Relaxed crystal structures

SrNiO2 (Fd-3m), relaxed in r2SCAN+U:
{"group": "Fd-3m", "origin": 2, "cell": {"a": 9.29}, "sites": [["Sr", "16c", 0, 0, 0], ["Ni", "16d", 0.5, 0.5, 0.5], ["O", "32e", 0.2642, 0.2642, 0.2642]]}

SrNiO2 (Cmcm), no spin, relaxed in r2SCAN+U:
{"group": "Cmcm", "cell": {"a": 3.67, "b": 16.077, "c": 3.746}, "sites": [["Sr", "4c", 0, 0.3335, 0.25], ["Ni", "4c", 0, 0.0627, 0.25], ["O", "4c", 0, 0.1789, 0.25], ["O", "4c", 0, 0.9469, 0.25]]}
